Relaxed structures: Cu(111) on Ga2O3(0001) (corundum structure)

The metal film is strained to fit the substrate, and the learned potential PET-MAD placed it. DFT then relaxed the substrate's upper half and the film's two nearest planes, with the rest of the film rigid.

The interface (52 Cu, 24 Ga and 36 O atoms), relaxed in r2SCAN+rVV10:
112
Lattice="-7.4617 -4.308 0 0 -8.6161 0 0 0 26.9135" pbc="T T F"
Ga -4.977 -5.747 5.5
Ga -0.002 -5.747 5.5
Ga -2.49 -1.439 5.5
O -5.697 -10.117 5.609
O -3.319 -8.493 5.609
O -5.914 -7.246 5.609
O -0.939 -7.245 5.609
O -3.21 -5.809 5.609
O -5.806 -4.185 5.609
O -0.831 -4.185 5.609
O -3.426 -2.937 5.609
O -0.723 -1.5 5.609
Ga -4.976 -8.618 6.5
Ga -2.489 -4.31 6.5
Ga -0.002 -0.002 6.5
Ga -2.489 -7.182 6.855
Ga -4.976 -2.874 6.855
Ga -0.002 -2.874 6.855
O -6.692 -11.594 7.846
O -4.208 -9.951 7.846
O -6.514 -8.615 7.846
O -1.54 -8.615 7.846
O -4.205 -7.286 7.846
O -6.695 -5.643 7.846
O -1.72 -5.643 7.846
O -4.027 -4.307 7.846
O -1.717 -2.978 7.846
Ga -4.974 -5.744 8.686
Ga 0 -5.744 8.686
Ga -2.487 -1.436 8.686
Ga -7.46 -12.918 9.271
Ga -4.975 -8.619 9.265
Ga -2.494 -4.305 9.267
O -5.942 -10.044 10.086
O -3.25 -8.713 10.092
O -5.744 -7.07 10.109
O -0.782 -7.056 10.075
O -3.446 -5.75 10.128
O -5.727 -4.423 10.1
O -0.773 -4.415 10.109
O -3.262 -2.763 10.111
O -0.958 -1.439 10.106
Ga -2.486 -7.189 11.027
Ga 0 -2.872 11.025
Ga -4.987 -11.468 11.064
Ga -7.459 -10.044 11.428
Ga -2.503 -10.037 11.448
Ga -4.991 -5.753 11.432
O -6.535 -11.441 12.264
O -4.17 -10.156 12.299
O -1.748 -8.525 12.311
O -1.556 -2.835 12.324
O -6.769 -8.533 12.37
O -4.074 -7.122 12.407
O -6.645 -5.871 12.365
O -1.67 -5.897 12.352
O -4.275 -4.249 12.379
Ga -7.442 -12.907 12.878
Ga -2.506 -4.328 12.892
Ga -5.004 -8.671 12.974
Cu -1.621 -7.044 14.149
Cu -0.491 -3.221 14.084
Cu -3.992 -6.475 14.408
Cu -4.554 -4.052 14.508
Cu -6.357 -5.775 14.734
Cu -6.844 -12.018 15.142
Cu -5.065 -10.347 15.089
Cu -2.716 -2.502 15.138
Cu -1.097 -0.738 15.146
Cu -7.439 -9.695 15.158
Cu -3.351 -8.665 15.171
Cu -5.711 -8.019 15.236
Cu -2.306 -4.859 15.235
Cu -4.809 -5.438 16.555
Cu -5.418 -3.128 17.14
Cu -3.712 -10.053 17.215
Cu -1.986 -8.389 17.218
Cu -6.588 -7.029 17.208
Cu -0.284 -6.74 17.216
Cu -2.586 -6.102 17.235
Cu -7.111 -4.768 17.222
Cu -0.855 -4.397 17.218
Cu -1.415 -2.098 17.201
Cu -6.023 -9.4 17.254
Cu -4.302 -7.697 17.261
Cu -3.177 -3.778 17.261
Cu -6.39 -10.71 19.331
Cu -2.372 -9.716 19.331
Cu -4.668 -9.053 19.331
Cu -6.964 -8.391 19.331
Cu -0.65 -8.059 19.331
Cu -2.946 -7.397 19.331
Cu -5.242 -6.734 19.331
Cu -1.224 -5.74 19.331
Cu -3.52 -5.077 19.331
Cu -5.816 -4.414 19.331
Cu -1.798 -3.42 19.331
Cu -4.094 -2.757 19.331
Cu -0.076 -1.763 19.331
Cu -6.773 -12.036 21.387
Cu -5.051 -10.379 21.387
Cu -7.347 -9.716 21.387
Cu -3.329 -8.722 21.387
Cu -5.625 -8.059 21.387
Cu -1.607 -7.065 21.387
Cu -3.903 -6.402 21.387
Cu -6.199 -5.74 21.387
Cu -2.181 -4.746 21.387
Cu -4.477 -4.083 21.387
Cu -0.459 -3.089 21.387
Cu -2.755 -2.426 21.387
Cu -1.033 -0.769 21.387

The substrate's slab alone (24 Ga and 36 O atoms), relaxed in r2SCAN+rVV10:
60
Lattice="-7.4617 -4.308 0 0 -8.6161 0 0 0 26.9135" pbc="T T F"
Ga -4.977 -5.747 5.5
Ga -0.002 -5.747 5.5
Ga -2.49 -1.439 5.5
O -5.697 -10.117 5.609
O -3.319 -8.493 5.609
O -5.914 -7.246 5.609
O -0.939 -7.245 5.609
O -3.21 -5.809 5.609
O -5.806 -4.185 5.609
O -0.831 -4.185 5.609
O -3.426 -2.937 5.609
O -0.723 -1.5 5.609
Ga -4.976 -8.618 6.5
Ga -2.489 -4.31 6.5
Ga -0.002 -0.002 6.5
Ga -2.489 -7.182 6.855
Ga -4.976 -2.874 6.855
Ga -0.002 -2.874 6.855
O -6.692 -11.594 7.846
O -4.208 -9.951 7.846
O -6.514 -8.615 7.846
O -1.54 -8.615 7.846
O -4.205 -7.286 7.846
O -6.695 -5.643 7.846
O -1.72 -5.643 7.846
O -4.027 -4.307 7.846
O -1.717 -2.978 7.846
Ga -4.974 -5.744 8.686
Ga 0 -5.744 8.686
Ga -2.487 -1.436 8.686
Ga -4.974 -8.616 9.24
Ga -2.487 -4.308 9.24
Ga 0 0 9.24
O -5.922 -10.051 10.102
O -3.259 -8.719 10.102
O -5.744 -7.079 10.103
O -0.769 -7.079 10.103
O -3.435 -5.743 10.102
O -5.746 -4.411 10.102
O -0.771 -4.411 10.102
O -3.256 -2.771 10.103
O -0.947 -1.435 10.102
Ga -2.487 -7.181 11.093
Ga -4.975 -2.873 11.093
Ga 0 -2.873 11.093
Ga -4.975 -5.745 11.454
Ga 0 -5.745 11.454
Ga -2.488 -1.437 11.454
O -6.524 -11.426 12.338
O -4.146 -10.179 12.338
O -6.742 -8.553 12.339
O -1.767 -8.553 12.339
O -4.037 -7.118 12.338
O -6.633 -5.871 12.338
O -1.659 -5.871 12.338
O -4.255 -4.245 12.339
O -1.549 -2.81 12.338
Ga -4.975 -8.617 12.436
Ga -2.488 -4.309 12.436
Ga 0 -0.001 12.436

The strained film alone (52 Cu atoms), relaxed in r2SCAN+rVV10:
52
Lattice="-7.4617 -4.308 0 0 -8.6161 0 0 0 26.9135" pbc="T T F"
Cu -6.633 -11.883 14.575
Cu -4.911 -10.226 14.575
Cu -7.207 -9.563 14.575
Cu -3.189 -8.569 14.575
Cu -5.485 -7.906 14.575
Cu -1.467 -6.912 14.575
Cu -3.763 -6.25 14.575
Cu -6.059 -5.587 14.575
Cu -2.041 -4.593 14.575
Cu -4.337 -3.93 14.575
Cu -0.319 -2.936 14.575
Cu -2.615 -2.273 14.575
Cu -0.893 -0.616 14.575
Cu -5.294 -11.551 16.695
Cu -3.572 -9.894 16.695
Cu -5.867 -9.231 16.695
Cu -1.85 -8.237 16.695
Cu -4.146 -7.574 16.695
Cu -6.441 -6.912 16.695
Cu -0.128 -6.58 16.695
Cu -2.424 -5.917 16.695
Cu -4.72 -5.255 16.695
Cu -7.015 -4.592 16.695
Cu -0.702 -4.261 16.695
Cu -2.998 -3.598 16.695
Cu -1.276 -1.941 16.695
Cu -6.248 -10.556 18.815
Cu -2.231 -9.562 18.815
Cu -4.527 -8.899 18.815
Cu -6.822 -8.236 18.815
Cu -0.509 -7.905 18.815
Cu -2.805 -7.242 18.815
Cu -5.1 -6.579 18.815
Cu -7.396 -5.916 18.815
Cu -1.083 -5.585 18.815
Cu -3.379 -4.922 18.815
Cu -5.675 -4.259 18.815
Cu -1.657 -3.265 18.815
Cu -3.953 -2.602 18.815
Cu -6.631 -11.881 20.871
Cu -4.909 -10.224 20.871
Cu -7.205 -9.562 20.871
Cu -3.187 -8.567 20.871
Cu -5.483 -7.905 20.871
Cu -1.465 -6.911 20.871
Cu -3.761 -6.248 20.871
Cu -6.057 -5.585 20.871
Cu -2.039 -4.591 20.871
Cu -4.335 -3.928 20.871
Cu -0.317 -2.934 20.871
Cu -2.613 -2.271 20.871
Cu -0.891 -0.614 20.871
